Relaxed structures: P-3m1 La2O2Se(01-11) on P63mc ZnO(10-10)

2 cells of La2O2Se(01-11) on 4 of ZnO(10-10), with [11-2-3] along [2-42-3]; the film is strained by +3.6% and −0.1% in the plane and −0.9% along its normal. The learned potential PET-MAD placed the film on the substrate, for up to three pairs of terminations. DFT then relaxed up to 6 Å on each side of the interface, with the rest of the substrate held and the rest of the film rigid, and the same atoms of each slab alone.

The interface (24 La, 88 O, 12 Se and 64 Zn atoms), relaxed in r2SCAN+rVV10:
188
Lattice="6.4641 5.2019 0 -6.4641 5.2019 0 0 0 53.76" pbc="T T F"
O -1.619 3.217 7.355
O 1.613 3.217 7.355
O -1.619 8.418 7.355
O 1.613 8.418 7.355
Zn -4.855 5.027 7.679
Zn -1.623 5.027 7.679
Zn 1.609 5.027 7.679
Zn 4.841 5.027 7.679
Zn -3.235 2.608 8.157
Zn -0.003 2.608 8.157
Zn 3.229 2.608 8.157
Zn -0.003 7.809 8.157
O -0.007 0.644 8.284
O -3.239 5.846 8.284
O -0.007 5.845 8.284
O 3.225 5.846 8.284
O -3.233 3.234 10.113
O -0.001 3.234 10.113
O 3.231 3.235 10.113
O -0.001 8.436 10.113
Zn -3.234 5.194 10.186
Zn -0.002 5.194 10.186
Zn 3.231 5.194 10.186
Zn -0.002 10.396 10.186
Zn -1.617 2.624 11.031
Zn 1.615 2.624 11.031
Zn -1.617 7.826 11.031
Zn 1.615 7.826 11.031
O -4.849 5.846 11.063
O -1.617 5.846 11.063
O 1.615 5.846 11.063
O 4.847 5.846 11.063
O -1.616 3.228 12.917
O 1.616 3.228 12.917
Zn -4.848 5.204 12.917
Zn -1.616 5.204 12.917
Zn 1.616 5.204 12.917
Zn 4.848 5.204 12.917
O -1.616 8.43 12.917
O 1.616 8.43 12.917
O 0 0.627 13.85
Zn -3.232 2.603 13.85
Zn 0 2.603 13.85
Zn 3.232 2.603 13.85
O -3.232 5.829 13.85
O 0 5.829 13.85
O 3.232 5.829 13.85
Zn 0 7.805 13.85
Zn 0 0.002 15.716
O -3.232 3.228 15.716
O 0 3.228 15.716
O 3.232 3.228 15.716
Zn -3.232 5.204 15.716
Zn 0 5.204 15.716
Zn 3.232 5.204 15.716
O 0 8.43 15.716
Zn -1.616 2.603 16.649
Zn 1.616 2.603 16.649
O -4.848 5.829 16.649
O -1.616 5.829 16.649
O 1.616 5.829 16.649
O 4.848 5.829 16.649
Zn -1.616 7.805 16.649
Zn 1.616 7.805 16.649
O -1.616 3.228 18.515
O 1.616 3.228 18.515
Zn -4.848 5.204 18.515
Zn -1.616 5.204 18.515
Zn 1.616 5.204 18.515
Zn 4.848 5.204 18.515
O -1.616 8.43 18.515
O 1.616 8.43 18.515
O 0 0.627 19.448
Zn -3.232 2.603 19.448
Zn 0 2.603 19.448
Zn 3.232 2.603 19.448
O -3.232 5.829 19.448
O 0 5.829 19.448
O 3.232 5.829 19.448
Zn 0 7.805 19.448
Zn 0 0.002 21.314
O -3.232 3.228 21.314
O 0 3.228 21.314
O 3.232 3.228 21.314
Zn -3.232 5.204 21.314
Zn 0 5.204 21.314
Zn 3.232 5.204 21.314
O 0 8.43 21.314
Zn -1.616 2.603 22.247
Zn 1.616 2.603 22.247
O -4.848 5.829 22.247
O -1.616 5.829 22.247
O 1.616 5.829 22.247
O 4.848 5.829 22.247
Zn -1.616 7.805 22.247
Zn 1.616 7.805 22.247
O -1.697 3.208 24.126
O 1.68 3.234 24.116
Zn -4.813 5.227 24.123
Zn -1.688 5.188 24.092
Zn 1.701 5.213 24.129
O -1.681 8.458 24.094
O 1.655 8.457 24.082
Zn 4.818 5.229 24.154
O -0.012 5.847 24.844
Zn 0.011 2.564 24.85
Zn -0.014 7.806 24.865
O 0.019 0.619 25.021
O -3.229 5.851 25.115
Zn 3.156 7.764 25.091
Zn 3.253 2.637 25.156
O 3.25 5.807 25.201
O -0.051 3.243 26.69
Zn -0.051 5.206 26.665
O 0.031 8.437 26.683
Zn -6.347 5.172 26.922
Zn -3.235 5.262 27.024
O -3.363 3.244 27.056
O 3.293 3.188 27.111
Zn -1.659 2.483 27.334
Zn 3.255 5.201 27.285
Zn 1.477 2.571 27.683
O 1.45 5.749 27.71
Zn -1.422 7.698 27.734
O -1.529 5.746 27.829
Zn 1.443 7.651 27.816
O 5.022 5.906 27.861
O -4.819 5.832 27.962
O 0.945 3.006 29.506
Se -0.117 8.356 29.831
La -0.016 5.141 30.024
La -0.451 1.173 30.291
La 3.118 2.51 30.32
Se 3.01 5.782 30.336
La -3.544 4.011 30.563
O -2.174 5.792 30.687
O -1.351 3.238 31.073
O -4.791 5.995 31.253
O 0.258 5.479 32.49
O 3.424 2.929 32.565
La 2.491 5.08 33.24
La -0.782 7.556 33.191
Se 5.533 5.657 33.331
Se 2.28 8.338 33.34
La -1.082 3.743 33.459
La -4.392 6.344 33.572
O 1.137 3.297 34.285
O -2.05 5.892 34.276
O 2.741 5.436 35.595
O -0.491 8.037 35.595
La 5.018 5.012 36.353
La 1.786 7.613 36.353
Se -1.619 3.056 36.496
Se -4.851 5.657 36.496
La 1.446 3.699 36.639
La -1.786 6.3 36.639
O 3.721 3.274 37.401
O 0.489 5.875 37.401
O 5.305 5.408 38.732
O 2.073 8.009 38.732
La -2.113 2.383 39.49
La -5.345 4.984 39.49
Se 0.946 3.028 39.632
Se -2.286 5.629 39.632
La 4.011 3.671 39.776
La 0.779 6.272 39.776
O 3.054 5.847 40.538
O -0.178 8.448 40.538
O -1.826 2.779 41.868
O -5.058 5.38 41.868
La 0.446 2.33 42.564
La -2.786 4.931 42.564
Se 3.506 2.996 42.736
Se 0.274 5.597 42.736
La 3.313 6.246 42.938
La 0.081 8.847 42.938
O 5.593 5.809 43.663
O 2.361 8.41 43.663
O 0.756 2.769 44.858
O -2.475 5.37 44.858
La -0.237 4.865 45.604
La -3.469 7.466 45.604
La -0.571 1.055 45.98
La -3.803 3.655 45.98
Se 2.793 5.522 46.012
Se -0.439 8.123 46.012
O -1.545 3.183 46.465
O -4.777 5.784 46.465

The strained slab of P-3m1 La2O2Se(01-11) alone (24 La, 24 O and 12 Se atoms), relaxed in r2SCAN+rVV10:
60
Lattice="6.4641 5.2019 0 -6.4641 5.2019 0 0 0 30.24" pbc="T T F"
O 0.843 2.851 6.701
O -2.388 5.452 6.701
Se 2.965 5.724 7.148
Se -0.266 8.325 7.148
La -0.131 4.983 7.18
La -3.363 7.584 7.18
La -0.469 1.16 7.554
La -3.701 3.761 7.554
O -1.455 3.263 8.3
O -4.687 5.863 8.3
O 3.409 2.839 9.505
O 0.177 5.44 9.505
La 2.452 5.006 10.227
La -0.78 7.607 10.227
Se 5.497 5.66 10.44
Se 2.265 8.26 10.44
La -1.143 3.712 10.602
La -4.375 6.313 10.602
O 1.145 3.276 11.317
O -2.087 5.877 11.317
O 2.709 5.397 12.647
O -0.523 7.998 12.647
La 4.986 4.973 13.405
La 1.754 7.574 13.405
Se -1.651 3.017 13.548
Se -4.883 5.618 13.548
La 1.414 3.66 13.691
La -1.818 6.261 13.691
O 3.69 3.235 14.453
O 0.458 5.836 14.453
O 5.274 5.369 15.784
O 2.042 7.97 15.784
La -2.145 2.344 16.542
La -5.377 4.945 16.542
Se 0.914 2.989 16.684
Se -2.318 5.59 16.684
La 3.979 3.633 16.828
La 0.747 6.233 16.828
O 3.022 5.808 17.59
O -0.21 8.409 17.59
O -1.858 2.74 18.92
O -5.09 5.341 18.92
La 0.414 2.291 19.616
La -2.818 4.892 19.616
Se 3.474 2.957 19.788
Se 0.242 5.558 19.788
La 3.282 6.207 19.99
La 0.05 8.808 19.99
O 5.561 5.771 20.715
O 2.329 8.372 20.715
O 0.725 2.73 21.91
O -2.507 5.331 21.91
La -0.269 4.826 22.656
La -3.501 7.427 22.656
La -0.603 1.016 23.032
La -3.835 3.617 23.032
Se 2.761 5.483 23.064
Se -0.471 8.084 23.064
O -1.577 3.144 23.517
O -4.809 5.745 23.517
